Relaxed crystal structures

NaBaAs (P4/nmm), relaxed in r2SCAN:
{"group": "P4/nmm", "origin": 2, "cell": {"a": 4.773, "c": 7.979}, "sites": [["Na", "2a", 0.75, 0.25, 0], ["Ba", "2c", 0.25, 0.25, 0.6598], ["As", "2c", 0.25, 0.25, 0.2406]]}

KBaAs (P4/nmm), relaxed in r2SCAN+rVV10:
{"group": "P4/nmm", "origin": 2, "cell": {"a": 4.864, "c": 8.742}, "sites": [["K", "2a", 0.75, 0.25, 0], ["Ba", "2c", 0.25, 0.25, 0.6385], ["As", "2c", 0.25, 0.25, 0.2681]]}

K2BaSrAs2 (P-6m2), relaxed in r2SCAN+rVV10:
{"group": "P-6m2", "cell": {"a": 5.575, "c": 6.94}, "sites": [["K", "2g", 0, 0, 0.2489], ["Ba", "1c", "1/3", "2/3", 0], ["As", "1e", "2/3", "1/3", 0], ["Sr", "1f", "2/3", "1/3", 0.5], ["As", "1d", "1/3", "2/3", 0.5]]}

RbBaAs (P63/mmc), relaxed in r2SCAN:
{"group": "P6_3/mmc", "cell": {"a": 5.779, "c": 7.223}, "sites": [["Rb", "2a", 0, 0, 0], ["Ba", "2c", "1/3", "2/3", 0.25], ["As", "2d", "1/3", "2/3", 0.75]]}

K2BaSrSb2 (P-6m2), relaxed in r2SCAN+rVV10:
{"group": "P-6m2", "cell": {"a": 5.899, "c": 7.263}, "sites": [["K", "2g", 0, 0, 0.2502], ["Ba", "1c", "1/3", "2/3", 0], ["Sb", "1e", "2/3", "1/3", 0], ["Sr", "1f", "2/3", "1/3", 0.5], ["Sb", "1d", "1/3", "2/3", 0.5]]}

K2BaSrAs2 (P21/m), relaxed in r2SCAN+rVV10:
{"group": "P2_1/m", "cell": {"a": 8.383, "b": 5.305, "c": 9.386, "beta": 90.36}, "sites": [["Ba", "2e", 0.1667, 0.25, 0.0899], ["Sr", "2e", 0.6547, 0.25, 0.4163], ["As", "2e", 0.2839, 0.25, 0.4163], ["As", "2e", 0.7733, 0.25, 0.1031], ["K", "2e", 0.0162, 0.25, 0.6755], ["K", "2e", 0.5058, 0.25, 0.817]]}

K2BaSrAs2 (Pmn21), relaxed in r2SCAN+rVV10:
{"group": "Pmn2_1", "cell": {"a": 5.322, "b": 8.39, "c": 9.371}, "sites": [["Ba", "2a", 0, 0.9098, 0.095], ["Sr", "2a", 0, 0.4106, 0.4197], ["As", "2a", 0, 0.0381, 0.414], ["As", "2a", 0, 0.5202, 0.099], ["K", "2a", 0, 0.7621, 0.6839], ["K", "2a", 0, 0.2603, 0.8255]]}

K2BaSrAs2 (Pmc21), relaxed in r2SCAN+rVV10:
{"group": "Pmc2_1", "cell": {"a": 5.305, "b": 9.398, "c": 8.373}, "sites": [["Ba", "2a", 0, 0.836, 0.165], ["As", "2a", 0, 0.1664, 0.277], ["K", "2a", 0, 0.4356, 0.0134], ["Sr", "2b", 0.5, 0.6618, 0.8435], ["As", "2b", 0.5, 0.3527, 0.7193], ["K", "2b", 0.5, 0.0788, 0.9924]]}
